Relaxed surfaces of InLiMg (P3m1)

Miller indices refer to the conventional cell with roughly a = 4.9 Å, c = 3.0 Å. A slab's termination, or an adsorbate's site, needn't be the most stable one. Unless it was free, the lattice is the bulk crystal's, which may come from another functional.

A (01-11) slab (6 In, 6 Li and 6 Mg atoms), relaxed in r2SCAN with the first 6 atoms held:
18
Lattice="4.7875 0 0 -2.3938 5.1906 0 0 0 27.079" pbc="T T F"
Li 0 0.202 12.159
Mg 2.394 2.017 12.271
In 0 3.863 12.426
Li 0 2.081 14.653
Mg 2.394 3.896 14.766
In 2.394 0.552 14.92
Li 2.394 1.582 6.728
In 0 0.207 7.412
Mg 0 3.48 7.364
Li 2.394 3.513 9.595
Mg 2.394 0.187 9.722
In 0 2.004 9.995
Li 0 3.979 17.203
Mg 0 0.563 17.257
In 2.394 2.401 17.409
Li 2.394 0.571 19.751
Mg 0 2.448 19.757
In 2.394 4.187 19.89

A (0001) slab (5 In, 5 Li and 5 Mg atoms), relaxed in r2SCAN with the first 6 atoms held:
15
Lattice="4.7875 0 0 -2.3938 4.1461 0 0 0 28.7728" pbc="T T F"
In 0 0 11.527
Li 0 2.764 12.234
Mg 2.394 1.382 13.416
In 0 0 14.65
Li 0 2.764 15.357
Mg 2.394 1.382 16.539
Mg 2.394 1.382 7.388
In 0 0 8.395
Li 0 2.764 8.92
Mg 2.394 1.382 10.332
In 0 0 17.718
Li 0 2.764 18.606
Mg 2.394 1.382 19.78
In 0 0 20.663
Li 0 2.764 21.548

A (01-12) slab (10 In, 10 Li and 10 Mg atoms), relaxed in r2SCAN with the first 12 atoms held:
30
Lattice="4.7875 0 0 0 8.8608 0 0 0 28.3338" pbc="T T F"
Mg 0 5.516 11.554
In 2.394 7.244 12.222
Li 0 8.786 12.396
Mg 2.394 1.635 13.015
In 0 3.364 13.683
Li 2.394 4.906 13.858
Mg 0 6.616 14.476
In 2.394 8.345 15.144
Li 0 1.026 15.319
Mg 2.394 2.736 15.937
In 0 4.464 16.606
Li 2.394 6.007 16.78
Mg 2.394 8.523 7.407
Li 2.394 2.884 7.714
In 0 1.376 7.944
Mg 0 4.41 8.689
In 2.394 6.084 9.136
Li 0 7.622 9.233
Mg 2.394 0.587 10.166
In 0 2.282 10.857
Li 2.394 3.835 10.855
Mg 0 7.695 17.331
In 2.394 0.553 17.948
Li 0 2.137 18.306
Mg 2.394 3.874 19.061
In 0 5.563 19.444
Li 2.394 7.065 19.727
Mg 0 8.678 20.294
In 2.394 1.391 20.768
Li 0 3.058 21.125

A (10-12) slab (10 In, 10 Li and 10 Mg atoms), relaxed in r2SCAN with the first 12 atoms held:
30
Lattice="4.7875 0 0 0 8.8608 0 0 0 27.8038" pbc="T T F"
Li 0 5.099 11.554
Mg 0 8.102 11.685
In 0 2.263 11.866
Li 2.394 1.219 13.015
Mg 2.394 4.222 13.147
In 2.394 7.244 13.328
Li 0 6.2 14.476
Mg 0 0.342 14.608
In 0 3.364 14.789
Li 2.394 2.32 15.937
Mg 2.394 5.323 16.069
In 2.394 8.345 16.25
Li 2.394 8.041 7.359
Mg 2.394 2.223 7.528
In 2.394 5.165 7.75
In 0 0.881 8.568
Li 0 3.752 8.558
Mg 0 6.798 8.751
Li 2.394 0.227 10.068
Mg 2.394 3.217 10.323
In 2.394 6.228 10.557
Li 0 7.117 17.362
Mg 0 1.272 17.491
In 0 4.276 17.533
Li 2.394 3.723 18.994
Mg 2.394 6.7 19.129
In 2.394 0.83 19.312
Mg 0 2.472 20.259
In 0 5.356 20.271
Li 0 8.268 20.285
